Relaxed crystal structures

Hf8Zr7ReO32 (P1), relaxed in r2SCAN:
{"group": "P1", "cell": {"a": 8.893, "b": 8.885, "c": 8.852, "alpha": 110.7, "beta": 106.79, "gamma": 110.23}, "sites": [["Hf", "1a", 0.0168, 0.8846, 0.8998], ["Hf", "1a", 0.7413, 0.8736, 0.1105], ["Hf", "1a", 0.5301, 0.8885, 0.4038], ["Hf", "1a", 0.2437, 0.8668, 0.5994], ["Hf", "1a", 0.5307, 0.3888, 0.909], ["Hf", "1a", 0.2389, 0.3715, 0.1101], ["Hf", "1a", 0.029, 0.3867, 0.4101], ["Hf", "1a", 0.7467, 0.3699, 0.6096], ["Re", "1a", 0.4564, 0.1109, 0.0929], ["Zr", "1a", 0.2761, 0.6122, 0.8865], ["Zr", "1a", 0.9945, 0.1275, 0.6232], ["Zr", "1a", 0.7778, 0.6147, 0.3877], ["Zr", "1a", 0.997, 0.6431, 0.1228], ["Zr", "1a", 0.7694, 0.1222, 0.8899], ["Zr", "1a", 0.4954, 0.6375, 0.6232], ["Zr", "1a", 0.282, 0.123, 0.3867], ["O", "1a", 0.5063, 0.1184, 0.3417], ["O", "1a", 0.5176, 0.8952, 0.6558], ["O", "1a", 0.8055, 0.3931, 0.4121], ["O", "1a", 0.2486, 0.6471, 0.6409], ["O", "1a", 0.257, 0.8493, 0.9752], ["O", "1a", 0.6395, 0.0441, 0.0436], ["O", "1a", 0.3989, 0.1041, 0.8522], ["O", "1a", 0.5137, 0.7875, 0.1535], ["O", "1a", 0.9942, 0.1107, 0.8543], ["O", "1a", 0.021, 0.9011, 0.1588], ["O", "1a", 0.2782, 0.3585, 0.8842], ["O", "1a", 0.75, 0.6492, 0.1394], ["O", "1a", 0.7631, 0.8563, 0.4722], ["O", "1a", 0.1542, 0.0422, 0.5375], ["O", "1a", 0.8984, 0.1081, 0.3564], ["O", "1a", 0.0226, 0.8063, 0.6592], ["O", "1a", 1.0077, 0.6153, 0.3524], ["O", "1a", 0.0293, 0.3881, 0.6656], ["O", "1a", 0.2768, 0.8634, 0.3688], ["O", "1a", 0.746, 0.1442, 0.6344], ["O", "1a", 0.7676, 0.364, 0.9704], ["O", "1a", 0.146, 0.5366, 0.0389], ["O", "1a", 0.9014, 0.6112, 0.8537], ["O", "1a", 0.012, 0.29, 0.1564], ["O", "1a", 0.5003, 0.604, 0.8507], ["O", "1a", 0.5337, 0.385, 0.1603], ["O", "1a", 0.7674, 0.8631, 0.8775], ["O", "1a", 0.2475, 0.1431, 0.1289], ["O", "1a", 0.2682, 0.36, 0.4687], ["O", "1a", 0.652, 0.5456, 0.5453], ["O", "1a", 0.4029, 0.6092, 0.3533], ["O", "1a", 0.5137, 0.2868, 0.6532]]}

AuHf8Zr7O32 (P1), relaxed in r2SCAN:
{"group": "P1", "cell": {"a": 8.866, "b": 8.947, "c": 8.824, "alpha": 110.93, "beta": 106.79, "gamma": 110.22}, "sites": [["Hf", "1a", 0.0168, 0.8846, 0.8998], ["Hf", "1a", 0.7465, 0.8702, 0.1114], ["Hf", "1a", 0.5317, 0.8842, 0.4056], ["Hf", "1a", 0.246, 0.8649, 0.6005], ["Hf", "1a", 0.5369, 0.3924, 0.9147], ["Hf", "1a", 0.2488, 0.3705, 0.1071], ["Hf", "1a", 0.0312, 0.3874, 0.4087], ["Hf", "1a", 0.7489, 0.3676, 0.6053], ["Au", "1a", 0.4638, 0.0984, 0.0967], ["Zr", "1a", 0.2783, 0.6046, 0.8841], ["Zr", "1a", 0.9963, 0.1302, 0.6223], ["Zr", "1a", 0.7786, 0.6125, 0.3845], ["Zr", "1a", 1.0058, 0.6466, 0.1231], ["Zr", "1a", 0.776, 0.1248, 0.8912], ["Zr", "1a", 0.4977, 0.6379, 0.6238], ["Zr", "1a", 0.2842, 0.123, 0.3902], ["O", "1a", 0.512, 0.11, 0.3436], ["O", "1a", 0.5201, 0.8974, 0.6583], ["O", "1a", 0.7983, 0.3858, 0.3982], ["O", "1a", 0.2544, 0.649, 0.6483], ["O", "1a", 0.2233, 0.8176, 0.9793], ["O", "1a", 0.6421, 0.0334, 0.0394], ["O", "1a", 0.4029, 0.1054, 0.8612], ["O", "1a", 0.5137, 0.7822, 0.1523], ["O", "1a", 1.0012, 0.1092, 0.8554], ["O", "1a", 0.0223, 0.9062, 0.1604], ["O", "1a", 0.2708, 0.3507, 0.8651], ["O", "1a", 0.7636, 0.6524, 0.1423], ["O", "1a", 0.764, 0.8535, 0.4744], ["O", "1a", 0.154, 0.0358, 0.538], ["O", "1a", 0.8982, 0.1073, 0.358], ["O", "1a", 0.0242, 0.7997, 0.6595], ["O", "1a", 1.0149, 0.613, 0.3533], ["O", "1a", 0.023, 0.3901, 0.6616], ["O", "1a", 0.2775, 0.8629, 0.3676], ["O", "1a", 0.7501, 0.1442, 0.6374], ["O", "1a", 0.7703, 0.3628, 0.9785], ["O", "1a", 0.1432, 0.5239, 0.0335], ["O", "1a", 0.8912, 0.6068, 0.8534], ["O", "1a", 0.0163, 0.2805, 0.1569], ["O", "1a", 0.5086, 0.6022, 0.8536], ["O", "1a", 0.5196, 0.423, 0.1609], ["O", "1a", 0.7676, 0.8623, 0.8753], ["O", "1a", 0.2602, 0.1415, 0.1313], ["O", "1a", 0.2689, 0.3577, 0.4758], ["O", "1a", 0.6491, 0.5388, 0.5405], ["O", "1a", 0.3921, 0.6084, 0.3584], ["O", "1a", 0.5157, 0.2792, 0.6521]]}

AuHf8Zr7O32 (P1), relaxed in PBE0:
{"group": "P1", "cell": {"a": 8.856, "b": 8.938, "c": 8.807, "alpha": 110.86, "beta": 106.83, "gamma": 110.22}, "sites": [["Hf", "1a", 0.0168, 0.8846, 0.8998], ["Hf", "1a", 0.7473, 0.8702, 0.1123], ["Hf", "1a", 0.5325, 0.8842, 0.4057], ["Hf", "1a", 0.2467, 0.8652, 0.601], ["Hf", "1a", 0.5379, 0.392, 0.9154], ["Hf", "1a", 0.2501, 0.371, 0.1082], ["Hf", "1a", 0.0322, 0.3871, 0.409], ["Hf", "1a", 0.75, 0.3683, 0.6065], ["Au", "1a", 0.4648, 0.0978, 0.0968], ["Zr", "1a", 0.2795, 0.6028, 0.8839], ["Zr", "1a", 0.997, 0.1295, 0.6223], ["Zr", "1a", 0.7793, 0.6129, 0.3851], ["Zr", "1a", 1.0063, 0.646, 0.1234], ["Zr", "1a", 0.7767, 0.1247, 0.8918], ["Zr", "1a", 0.4983, 0.6377, 0.6237], ["Zr", "1a", 0.2854, 0.1228, 0.3904], ["O", "1a", 0.5125, 0.1099, 0.3422], ["O", "1a", 0.5217, 0.8975, 0.6591], ["O", "1a", 0.8009, 0.3887, 0.4009], ["O", "1a", 0.2558, 0.6482, 0.6482], ["O", "1a", 0.2264, 0.8189, 0.9772], ["O", "1a", 0.6443, 0.0365, 0.0427], ["O", "1a", 0.4056, 0.1053, 0.8638], ["O", "1a", 0.5142, 0.7822, 0.1514], ["O", "1a", 1.0014, 0.1098, 0.8558], ["O", "1a", 0.0246, 0.9056, 0.1603], ["O", "1a", 0.2715, 0.3508, 0.8658], ["O", "1a", 0.7654, 0.6519, 0.1416], ["O", "1a", 0.766, 0.8544, 0.4728], ["O", "1a", 0.1572, 0.0385, 0.5397], ["O", "1a", 0.9013, 0.108, 0.3589], ["O", "1a", 0.0254, 0.8016, 0.6594], ["O", "1a", 1.0157, 0.6143, 0.3539], ["O", "1a", 0.0252, 0.3891, 0.6618], ["O", "1a", 0.2785, 0.8639, 0.3681], ["O", "1a", 0.7515, 0.1439, 0.6375], ["O", "1a", 0.772, 0.3629, 0.9772], ["O", "1a", 0.1471, 0.5271, 0.0355], ["O", "1a", 0.8955, 0.6078, 0.8546], ["O", "1a", 0.0166, 0.2813, 0.1563], ["O", "1a", 0.5089, 0.602, 0.8535], ["O", "1a", 0.5215, 0.4256, 0.1621], ["O", "1a", 0.7682, 0.8634, 0.8766], ["O", "1a", 0.2625, 0.1403, 0.1298], ["O", "1a", 0.2713, 0.3581, 0.4736], ["O", "1a", 0.6527, 0.5427, 0.5433], ["O", "1a", 0.3941, 0.6097, 0.36], ["O", "1a", 0.5168, 0.2799, 0.6514]]}

Hf7Zr8OsO32 (P1), relaxed in r2SCAN:
{"group": "P1", "cell": {"a": 8.849, "b": 8.979, "c": 8.878, "alpha": 111.33, "beta": 106.72, "gamma": 110.4}, "sites": [["Os", "1a", 0.0215, 0.8545, 0.912], ["Hf", "1a", 0.7382, 0.8674, 0.0965], ["Hf", "1a", 0.5084, 0.8758, 0.3925], ["Hf", "1a", 0.2366, 0.869, 0.6077], ["Hf", "1a", 0.522, 0.3897, 0.9042], ["Hf", "1a", 0.2282, 0.3605, 0.0944], ["Hf", "1a", 0.0171, 0.3854, 0.4025], ["Hf", "1a", 0.7263, 0.3578, 0.5935], ["Zr", "1a", 0.4836, 0.1351, 0.1154], ["Zr", "1a", 0.2705, 0.6149, 0.8817], ["Zr", "1a", 0.9809, 0.1342, 0.616], ["Zr", "1a", 0.7621, 0.6196, 0.3876], ["Zr", "1a", 0.9868, 0.6279, 0.1242], ["Zr", "1a", 0.7625, 0.1167, 0.8805], ["Zr", "1a", 0.4895, 0.6368, 0.6173], ["Zr", "1a", 0.2629, 0.1193, 0.3879], ["O", "1a", 0.4797, 0.1065, 0.3415], ["O", "1a", 0.5087, 0.891, 0.6528], ["O", "1a", 0.7581, 0.3504, 0.3626], ["O", "1a", 0.2405, 0.6452, 0.6362], ["O", "1a", 0.2565, 0.853, 0.9721], ["O", "1a", 0.6342, 0.0275, 0.0281], ["O", "1a", 0.3956, 0.1093, 0.8509], ["O", "1a", 0.5111, 0.7932, 0.1499], ["O", "1a", 0.9852, 0.1438, 0.8481], ["O", "1a", 0.0138, 0.8857, 0.1477], ["O", "1a", 0.2668, 0.3604, 0.8659], ["O", "1a", 0.7426, 0.649, 0.1386], ["O", "1a", 0.7525, 0.8556, 0.4723], ["O", "1a", 0.1327, 0.029, 0.5318], ["O", "1a", 0.8975, 0.1064, 0.3455], ["O", "1a", 0.007, 0.7987, 0.6733], ["O", "1a", 0.9899, 0.6139, 0.3603], ["O", "1a", 0.0065, 0.3937, 0.6541], ["O", "1a", 0.2607, 0.8557, 0.3728], ["O", "1a", 0.7245, 0.136, 0.6167], ["O", "1a", 0.7551, 0.3573, 0.972], ["O", "1a", 0.1484, 0.5478, 0.0393], ["O", "1a", 0.8696, 0.5897, 0.8482], ["O", "1a", 0.0068, 0.3016, 0.156], ["O", "1a", 0.4987, 0.6097, 0.8471], ["O", "1a", 0.5094, 0.3945, 0.1541], ["O", "1a", 0.7786, 0.8638, 0.8685], ["O", "1a", 0.226, 0.1326, 0.1113], ["O", "1a", 0.2563, 0.358, 0.4679], ["O", "1a", 0.6339, 0.5285, 0.5289], ["O", "1a", 0.3901, 0.6035, 0.3485], ["O", "1a", 0.4995, 0.2839, 0.6494]]}

PdHf7Zr8O32 (P1), relaxed in r2SCAN:
{"group": "P1", "cell": {"a": 8.839, "b": 8.988, "c": 8.871, "alpha": 111.23, "beta": 106.74, "gamma": 110.47}, "sites": [["Pd", "1a", 0.0189, 0.8547, 0.9163], ["Hf", "1a", 0.7384, 0.8684, 0.0987], ["Hf", "1a", 0.5085, 0.8759, 0.3936], ["Hf", "1a", 0.2347, 0.8685, 0.6106], ["Hf", "1a", 0.5237, 0.3911, 0.9051], ["Hf", "1a", 0.2288, 0.3611, 0.094], ["Hf", "1a", 0.0177, 0.3857, 0.4021], ["Hf", "1a", 0.7276, 0.3576, 0.5918], ["Zr", "1a", 0.4815, 0.1345, 0.1143], ["Zr", "1a", 0.2699, 0.6141, 0.881], ["Zr", "1a", 0.9811, 0.1334, 0.616], ["Zr", "1a", 0.7657, 0.6222, 0.3918], ["Zr", "1a", 0.9898, 0.6308, 0.1261], ["Zr", "1a", 0.7635, 0.1183, 0.8809], ["Zr", "1a", 0.4894, 0.636, 0.6168], ["Zr", "1a", 0.2647, 0.1204, 0.3888], ["O", "1a", 0.4805, 0.107, 0.3418], ["O", "1a", 0.5111, 0.8903, 0.6537], ["O", "1a", 0.7575, 0.3491, 0.3609], ["O", "1a", 0.2421, 0.6439, 0.6358], ["O", "1a", 0.2513, 0.8505, 0.9704], ["O", "1a", 0.6326, 0.0262, 0.0267], ["O", "1a", 0.398, 0.1109, 0.8509], ["O", "1a", 0.5087, 0.7934, 0.149], ["O", "1a", 0.9854, 0.1427, 0.848], ["O", "1a", 0.0139, 0.8876, 0.1503], ["O", "1a", 0.267, 0.3609, 0.8652], ["O", "1a", 0.7441, 0.6498, 0.1392], ["O", "1a", 0.7522, 0.8562, 0.4707], ["O", "1a", 0.1337, 0.03, 0.531], ["O", "1a", 0.8971, 0.1071, 0.346], ["O", "1a", 0.0079, 0.7946, 0.6667], ["O", "1a", 0.9904, 0.6122, 0.3587], ["O", "1a", 0.0065, 0.393, 0.6534], ["O", "1a", 0.2613, 0.8563, 0.3742], ["O", "1a", 0.7247, 0.1364, 0.6171], ["O", "1a", 0.7578, 0.3597, 0.9699], ["O", "1a", 0.1478, 0.5465, 0.0387], ["O", "1a", 0.8744, 0.5918, 0.8482], ["O", "1a", 0.0064, 0.3008, 0.1553], ["O", "1a", 0.4997, 0.6105, 0.8478], ["O", "1a", 0.5101, 0.3948, 0.1543], ["O", "1a", 0.7814, 0.8658, 0.8728], ["O", "1a", 0.2276, 0.1348, 0.1115], ["O", "1a", 0.2567, 0.3578, 0.4667], ["O", "1a", 0.6355, 0.5292, 0.53], ["O", "1a", 0.3903, 0.6034, 0.3484], ["O", "1a", 0.5022, 0.2874, 0.6505]]}

RhHf7Zr8O32 (P1), relaxed in r2SCAN:
{"group": "P1", "cell": {"a": 8.848, "b": 8.978, "c": 8.877, "alpha": 111.24, "beta": 106.77, "gamma": 110.54}, "sites": [["Rh", "1a", 0.0203, 0.8569, 0.9119], ["Hf", "1a", 0.7396, 0.868, 0.0963], ["Hf", "1a", 0.5088, 0.876, 0.3924], ["Hf", "1a", 0.2373, 0.8684, 0.6093], ["Hf", "1a", 0.5218, 0.3894, 0.9038], ["Hf", "1a", 0.228, 0.3611, 0.0942], ["Hf", "1a", 0.017, 0.3848, 0.4017], ["Hf", "1a", 0.7279, 0.3591, 0.5934], ["Zr", "1a", 0.4814, 0.1321, 0.1136], ["Zr", "1a", 0.2705, 0.616, 0.8821], ["Zr", "1a", 0.9816, 0.1344, 0.6162], ["Zr", "1a", 0.7618, 0.6201, 0.3879], ["Zr", "1a", 0.9889, 0.6318, 0.1258], ["Zr", "1a", 0.7631, 0.1181, 0.8805], ["Zr", "1a", 0.4905, 0.6373, 0.6177], ["Zr", "1a", 0.2623, 0.1188, 0.3873], ["O", "1a", 0.4797, 0.1077, 0.342], ["O", "1a", 0.5093, 0.8914, 0.653], ["O", "1a", 0.7582, 0.3503, 0.3628], ["O", "1a", 0.241, 0.6434, 0.6338], ["O", "1a", 0.2547, 0.8517, 0.9665], ["O", "1a", 0.6354, 0.0291, 0.0286], ["O", "1a", 0.3982, 0.1107, 0.8508], ["O", "1a", 0.511, 0.795, 0.1499], ["O", "1a", 0.9851, 0.1425, 0.848], ["O", "1a", 0.0122, 0.887, 0.1493], ["O", "1a", 0.2667, 0.3607, 0.866], ["O", "1a", 0.7418, 0.6483, 0.1379], ["O", "1a", 0.7529, 0.8562, 0.4715], ["O", "1a", 0.1339, 0.0297, 0.5329], ["O", "1a", 0.898, 0.1069, 0.3462], ["O", "1a", 0.0085, 0.8002, 0.6731], ["O", "1a", 0.9894, 0.6147, 0.3604], ["O", "1a", 0.0072, 0.3938, 0.654], ["O", "1a", 0.2613, 0.8562, 0.3735], ["O", "1a", 0.725, 0.1366, 0.6164], ["O", "1a", 0.7577, 0.3602, 0.9695], ["O", "1a", 0.1492, 0.5482, 0.0405], ["O", "1a", 0.8803, 0.5971, 0.8501], ["O", "1a", 0.0068, 0.3021, 0.1556], ["O", "1a", 0.4987, 0.6106, 0.8474], ["O", "1a", 0.5081, 0.3927, 0.1542], ["O", "1a", 0.778, 0.8647, 0.8689], ["O", "1a", 0.2235, 0.1302, 0.1091], ["O", "1a", 0.2568, 0.3574, 0.4661], ["O", "1a", 0.636, 0.5299, 0.5305], ["O", "1a", 0.3919, 0.604, 0.3487], ["O", "1a", 0.5024, 0.288, 0.6506]]}

Hf8Zr7TaO32 (P1), relaxed in r2SCAN:
{"group": "P1", "cell": {"a": 8.867, "b": 8.889, "c": 8.868, "alpha": 110.81, "beta": 107.23, "gamma": 110.33}, "sites": [["Hf", "1a", 0.0168, 0.8846, 0.8998], ["Hf", "1a", 0.733, 0.8669, 0.1013], ["Hf", "1a", 0.5175, 0.8842, 0.4003], ["Hf", "1a", 0.235, 0.8664, 0.6013], ["Hf", "1a", 0.5176, 0.3838, 0.9014], ["Hf", "1a", 0.2348, 0.3678, 0.1002], ["Hf", "1a", 0.0163, 0.3836, 0.3997], ["Hf", "1a", 0.7352, 0.3659, 0.599], ["Ta", "1a", 0.4819, 0.1351, 0.1156], ["Zr", "1a", 0.2671, 0.6191, 0.8833], ["Zr", "1a", 0.9863, 0.1342, 0.6181], ["Zr", "1a", 0.7664, 0.6165, 0.382], ["Zr", "1a", 0.9864, 0.6357, 0.1178], ["Zr", "1a", 0.7664, 0.1185, 0.8846], ["Zr", "1a", 0.4854, 0.6339, 0.6178], ["Zr", "1a", 0.269, 0.1181, 0.3829], ["O", "1a", 0.4946, 0.1053, 0.3433], ["O", "1a", 0.5086, 0.8954, 0.6548], ["O", "1a", 0.7586, 0.3528, 0.3612], ["O", "1a", 0.2402, 0.6436, 0.6334], ["O", "1a", 0.2601, 0.8617, 0.968], ["O", "1a", 0.6349, 0.0365, 0.0386], ["O", "1a", 0.3872, 0.1062, 0.8551], ["O", "1a", 0.5047, 0.784, 0.1501], ["O", "1a", 0.9918, 0.1063, 0.8489], ["O", "1a", 0.0103, 0.8956, 0.1525], ["O", "1a", 0.2601, 0.3551, 0.8648], ["O", "1a", 0.7412, 0.6446, 0.1347], ["O", "1a", 0.7535, 0.8548, 0.4699], ["O", "1a", 0.1389, 0.034, 0.5325], ["O", "1a", 0.8891, 0.1047, 0.3513], ["O", "1a", 0.005, 0.787, 0.6498], ["O", "1a", 0.9935, 0.6071, 0.3486], ["O", "1a", 0.0084, 0.394, 0.6517], ["O", "1a", 0.2624, 0.8573, 0.3667], ["O", "1a", 0.7406, 0.1443, 0.6342], ["O", "1a", 0.7558, 0.3574, 0.9671], ["O", "1a", 0.1375, 0.5342, 0.0314], ["O", "1a", 0.8925, 0.6073, 0.8495], ["O", "1a", 0.0062, 0.2876, 0.1507], ["O", "1a", 0.4918, 0.6052, 0.8478], ["O", "1a", 0.506, 0.3934, 0.152], ["O", "1a", 0.7601, 0.8575, 0.8678], ["O", "1a", 0.2454, 0.1451, 0.1333], ["O", "1a", 0.2535, 0.3545, 0.4685], ["O", "1a", 0.6377, 0.5338, 0.5322], ["O", "1a", 0.3882, 0.6059, 0.3511], ["O", "1a", 0.5065, 0.2866, 0.6499]]}

AgHf8Zr7O32 (P1), relaxed in r2SCAN:
{"group": "P1", "cell": {"a": 8.86, "b": 8.948, "c": 8.827, "alpha": 110.9, "beta": 106.83, "gamma": 110.25}, "sites": [["Hf", "1a", 0.0168, 0.8846, 0.8998], ["Hf", "1a", 0.7445, 0.867, 0.1102], ["Hf", "1a", 0.53, 0.8816, 0.4047], ["Hf", "1a", 0.2449, 0.8625, 0.6004], ["Hf", "1a", 0.5344, 0.3883, 0.9134], ["Hf", "1a", 0.248, 0.3672, 0.1065], ["Hf", "1a", 0.0295, 0.3844, 0.4074], ["Hf", "1a", 0.747, 0.3631, 0.6018], ["Ag", "1a", 0.4651, 0.0981, 0.0974], ["Zr", "1a", 0.2764, 0.6013, 0.8832], ["Zr", "1a", 0.9947, 0.127, 0.6208], ["Zr", "1a", 0.7765, 0.6091, 0.3829], ["Zr", "1a", 1.0052, 0.6441, 0.1229], ["Zr", "1a", 0.7741, 0.1221, 0.8902], ["Zr", "1a", 0.4959, 0.6347, 0.6229], ["Zr", "1a", 0.2834, 0.1201, 0.3879], ["O", "1a", 0.5108, 0.1075, 0.3458], ["O", "1a", 0.5184, 0.894, 0.6566], ["O", "1a", 0.7944, 0.3803, 0.3938], ["O", "1a", 0.2527, 0.6461, 0.6477], ["O", "1a", 0.2191, 0.8136, 0.9792], ["O", "1a", 0.6387, 0.0263, 0.0338], ["O", "1a", 0.4007, 0.1033, 0.8589], ["O", "1a", 0.5111, 0.7795, 0.1509], ["O", "1a", 0.9994, 0.1066, 0.8541], ["O", "1a", 0.0201, 0.9029, 0.1594], ["O", "1a", 0.2688, 0.3481, 0.8641], ["O", "1a", 0.7617, 0.6487, 0.1406], ["O", "1a", 0.7624, 0.8504, 0.4724], ["O", "1a", 0.1534, 0.0337, 0.5374], ["O", "1a", 0.896, 0.1042, 0.3567], ["O", "1a", 0.0226, 0.7972, 0.6586], ["O", "1a", 1.0132, 0.6099, 0.3525], ["O", "1a", 0.0208, 0.3868, 0.6595], ["O", "1a", 0.2755, 0.8597, 0.3666], ["O", "1a", 0.7487, 0.1412, 0.6366], ["O", "1a", 0.7694, 0.3605, 0.9772], ["O", "1a", 0.1417, 0.5206, 0.0328], ["O", "1a", 0.8949, 0.6057, 0.8521], ["O", "1a", 0.0142, 0.2772, 0.1557], ["O", "1a", 0.5066, 0.5991, 0.8527], ["O", "1a", 0.5179, 0.4186, 0.1598], ["O", "1a", 0.7661, 0.8586, 0.874], ["O", "1a", 0.2569, 0.1386, 0.1308], ["O", "1a", 0.2672, 0.3548, 0.4747], ["O", "1a", 0.6487, 0.5364, 0.5407], ["O", "1a", 0.3908, 0.6051, 0.3575], ["O", "1a", 0.5155, 0.2788, 0.6518]]}

Hf8Zr7TcO32 (P1), relaxed in r2SCAN:
{"group": "P1", "cell": {"a": 8.882, "b": 8.884, "c": 8.847, "alpha": 110.7, "beta": 106.8, "gamma": 110.23}, "sites": [["Hf", "1a", 0.0168, 0.8846, 0.8998], ["Hf", "1a", 0.7407, 0.8728, 0.1103], ["Hf", "1a", 0.5295, 0.8884, 0.404], ["Hf", "1a", 0.2429, 0.8665, 0.5997], ["Hf", "1a", 0.5296, 0.3878, 0.9088], ["Hf", "1a", 0.2411, 0.3709, 0.1096], ["Hf", "1a", 0.028, 0.3861, 0.4087], ["Hf", "1a", 0.7463, 0.3694, 0.6083], ["Tc", "1a", 0.4575, 0.1105, 0.0939], ["Zr", "1a", 0.2755, 0.6121, 0.8858], ["Zr", "1a", 0.9942, 0.1282, 0.6229], ["Zr", "1a", 0.7765, 0.6139, 0.3868], ["Zr", "1a", 0.9967, 0.6422, 0.1226], ["Zr", "1a", 0.77, 0.1222, 0.8899], ["Zr", "1a", 0.4946, 0.6372, 0.6228], ["Zr", "1a", 0.2816, 0.1225, 0.3862], ["O", "1a", 0.5062, 0.1172, 0.3423], ["O", "1a", 0.517, 0.8957, 0.6566], ["O", "1a", 0.8014, 0.3895, 0.4072], ["O", "1a", 0.2479, 0.6463, 0.6401], ["O", "1a", 0.2582, 0.8513, 0.9733], ["O", "1a", 0.6395, 0.0445, 0.0445], ["O", "1a", 0.3969, 0.1036, 0.8537], ["O", "1a", 0.5126, 0.7867, 0.1531], ["O", "1a", 0.9946, 0.11, 0.854], ["O", "1a", 0.0204, 0.9003, 0.1583], ["O", "1a", 0.2761, 0.3576, 0.8811], ["O", "1a", 0.7495, 0.6486, 0.1389], ["O", "1a", 0.7625, 0.856, 0.472], ["O", "1a", 0.1534, 0.0413, 0.5374], ["O", "1a", 0.898, 0.1076, 0.3561], ["O", "1a", 0.0207, 0.8038, 0.6581], ["O", "1a", 1.0071, 0.6145, 0.3523], ["O", "1a", 0.0274, 0.3885, 0.6642], ["O", "1a", 0.2758, 0.8627, 0.3685], ["O", "1a", 0.7461, 0.1444, 0.6352], ["O", "1a", 0.7666, 0.3632, 0.9714], ["O", "1a", 0.1463, 0.5363, 0.0385], ["O", "1a", 0.9018, 0.6107, 0.8535], ["O", "1a", 0.0125, 0.2894, 0.1559], ["O", "1a", 0.4997, 0.6038, 0.8506], ["O", "1a", 0.5291, 0.3871, 0.1599], ["O", "1a", 0.7668, 0.8629, 0.8774], ["O", "1a", 0.2473, 0.1418, 0.1284], ["O", "1a", 0.2675, 0.3593, 0.4688], ["O", "1a", 0.6512, 0.5447, 0.545], ["O", "1a", 0.4017, 0.6092, 0.3537], ["O", "1a", 0.5135, 0.286, 0.6533]]}

Hf8Zr7WO32 (P1), relaxed in r2SCAN:
{"group": "P1", "cell": {"a": 8.858, "b": 8.884, "c": 8.88, "alpha": 110.79, "beta": 107.34, "gamma": 110.29}, "sites": [["Hf", "1a", 0.0168, 0.8846, 0.8998], ["Hf", "1a", 0.7331, 0.8668, 0.1016], ["Hf", "1a", 0.5185, 0.8828, 0.3997], ["Hf", "1a", 0.2368, 0.8661, 0.602], ["Hf", "1a", 0.5183, 0.3818, 0.8998], ["Hf", "1a", 0.2345, 0.366, 0.0995], ["Hf", "1a", 0.0158, 0.3817, 0.3985], ["Hf", "1a", 0.7363, 0.3649, 0.5983], ["W", "1a", 0.479, 0.1328, 0.1161], ["Zr", "1a", 0.268, 0.6181, 0.8825], ["Zr", "1a", 0.9865, 0.1328, 0.6181], ["Zr", "1a", 0.7669, 0.6147, 0.3813], ["Zr", "1a", 0.9871, 0.6349, 0.1179], ["Zr", "1a", 0.7636, 0.1168, 0.8846], ["Zr", "1a", 0.4858, 0.6316, 0.6169], ["Zr", "1a", 0.2699, 0.1173, 0.383], ["O", "1a", 0.4949, 0.1033, 0.3433], ["O", "1a", 0.5095, 0.8909, 0.6513], ["O", "1a", 0.7572, 0.3511, 0.3597], ["O", "1a", 0.2402, 0.6425, 0.6332], ["O", "1a", 0.2644, 0.8656, 0.9685], ["O", "1a", 0.6353, 0.0352, 0.0367], ["O", "1a", 0.396, 0.1056, 0.853], ["O", "1a", 0.5044, 0.7825, 0.149], ["O", "1a", 0.9917, 0.1051, 0.8488], ["O", "1a", 0.0105, 0.8939, 0.1523], ["O", "1a", 0.2614, 0.3549, 0.8658], ["O", "1a", 0.7402, 0.6429, 0.134], ["O", "1a", 0.7548, 0.8541, 0.4688], ["O", "1a", 0.141, 0.0346, 0.5341], ["O", "1a", 0.8899, 0.1037, 0.3513], ["O", "1a", 0.0069, 0.7878, 0.6507], ["O", "1a", 0.9935, 0.6059, 0.3481], ["O", "1a", 0.009, 0.3927, 0.6511], ["O", "1a", 0.2633, 0.8565, 0.3673], ["O", "1a", 0.7406, 0.1432, 0.6341], ["O", "1a", 0.7576, 0.3581, 0.967], ["O", "1a", 0.1396, 0.5353, 0.0319], ["O", "1a", 0.8958, 0.6075, 0.8493], ["O", "1a", 0.0067, 0.2872, 0.1503], ["O", "1a", 0.4914, 0.6042, 0.8469], ["O", "1a", 0.5076, 0.3874, 0.1501], ["O", "1a", 0.7608, 0.8564, 0.8685], ["O", "1a", 0.2454, 0.1452, 0.137], ["O", "1a", 0.2534, 0.3537, 0.4685], ["O", "1a", 0.6397, 0.5338, 0.5325], ["O", "1a", 0.3902, 0.6031, 0.3491], ["O", "1a", 0.5083, 0.2878, 0.6494]]}
